Relaxed structures: Sr3Cu2O5

In Sr3Cu2O5, one O atom in 25 (site 2 of 3) was replaced by N or F. All runs used one cell of 50 atoms, in which the atoms and the lattice relaxed.

Sr3Cu2O5 (Immm), relaxed in r2SCAN:
{"group": "Immm", "cell": {"a": 3.485, "b": 3.925, "c": 20.386}, "sites": [["Cu", "4i", 0, 0, 0.4045], ["O", "2c", 0, 0, 0.5], ["O", "4i", 0, 0, 0.3092], ["O", "4j", 0, 0.5, 0.4047], ["Sr", "2a", 0, 0, 0], ["Sr", "4i", 0, 0, 0.1858]]}

Sr3Cu2O5 (Immm), relaxed in PBEsol:
{"group": "Immm", "cell": {"a": 3.462, "b": 3.907, "c": 20.231}, "sites": [["Cu", "4i", 0, 0, 0.4043], ["O", "2c", 0, 0, 0.5], ["O", "4i", 0, 0, 0.3088], ["O", "4j", 0, 0.5, 0.4044], ["Sr", "2a", 0, 0, 0], ["Sr", "4i", 0, 0, 0.1858]]}

N substituting for O (site 2 of 3) in Sr3Cu2O5 (Immm), 1 in 25, relaxed in r2SCAN:
50
Lattice="7.0007 -3.928 0 3.5 7.8555 0 5.2503 1.9638 10.1706" pbc="T T T"
O 5.25 -1.964 0.044
Sr 3.5 3.928 0.007
O 1.75 0 1.937
O 5.253 0.003 1.945
O 8.747 -0.001 1.936
Cu 1.749 1.959 1.938
Cu 5.256 1.96 1.939
Cu 8.745 1.967 1.939
O 5.254 3.928 1.936
O 8.748 3.924 1.945
Cu 5.251 5.896 1.938
Cu 5.25 -1.964 1.951
Sr 3.503 0.008 3.785
Sr 7.009 0 3.785
Sr 3.5 3.928 3.805
Sr 6.992 3.927 3.785
Sr 10.498 3.919 3.785
O 8.741 -1.976 3.86
O 5.262 1.957 3.863
O 8.739 1.97 3.863
O 5.26 5.903 3.86
O 8.75 5.891 3.865
O 6.969 -0.011 6.298
N 10.501 0 6.313
O 7.031 3.939 6.298
O 10.492 3.927 6.293
O 7.009 7.856 6.293
Sr 5.252 1.961 6.389
Sr 8.749 1.967 6.389
Sr 12.255 1.971 6.392
Sr 8.751 5.891 6.394
Sr 12.247 5.884 6.392
Cu 10.501 0 8.184
O 10.503 1.92 8.234
O 7 1.964 8.234
Cu 7.01 3.927 8.224
Cu 10.498 3.926 8.23
Cu 14.004 3.929 8.23
O 7.008 5.88 8.241
O 10.493 5.903 8.241
O 13.999 5.935 8.234
Cu 10.491 7.856 8.224
Sr 12.247 -1.952 10.166
Sr 8.755 1.951 10.166
Sr 12.251 1.953 10.168
O 7.005 3.925 10.168
O 10.501 3.919 10.167
O 14 3.936 10.167
Sr 12.25 5.902 10.168
O 10.496 7.858 10.168

N substituting for O (site 2 of 3) in Sr3Cu2O5 (Immm), 1 in 25, relaxed in PBEsol:
50
Lattice="6.9531 -3.9092 0 3.4763 7.8181 0 5.2147 1.9544 10.0926" pbc="T T T"
O 5.215 -1.955 0.038
Sr 3.476 3.909 0.006
Cu 5.215 -1.955 1.939
O 1.738 0 1.928
O 5.217 0.003 1.933
O 8.688 -0.002 1.925
Cu 1.737 1.951 1.927
Cu 5.22 1.952 1.928
Cu 8.686 1.957 1.928
O 5.218 3.91 1.925
O 8.689 3.906 1.933
Cu 5.215 5.867 1.927
O 8.683 -1.965 3.841
Sr 3.479 0.008 3.756
Sr 6.961 0 3.757
O 5.225 1.949 3.843
O 8.681 1.96 3.843
Sr 3.476 3.909 3.776
Sr 6.945 3.909 3.757
Sr 10.427 3.901 3.756
O 5.223 5.874 3.841
O 8.691 5.863 3.844
O 6.923 -0.01 6.239
O 6.983 3.919 6.239
O 10.421 3.908 6.237
O 6.961 7.819 6.237
N 10.43 0 6.265
Sr 5.217 1.951 6.339
Sr 8.689 1.958 6.339
Sr 12.173 1.961 6.342
Sr 8.691 5.863 6.343
Sr 12.163 5.856 6.342
Cu 10.43 0 8.124
O 10.431 1.921 8.166
O 6.953 1.954 8.167
Cu 6.961 3.907 8.157
Cu 10.426 3.907 8.162
Cu 13.909 3.911 8.162
O 6.961 5.853 8.173
O 10.422 5.874 8.173
O 13.904 5.896 8.166
Cu 10.421 7.82 8.157
Sr 12.165 -1.943 10.089
Sr 8.694 1.943 10.089
Sr 12.169 1.944 10.09
O 6.957 3.908 10.09
O 10.43 3.901 10.088
O 13.905 3.916 10.088
Sr 12.167 5.874 10.09
O 10.425 7.819 10.09
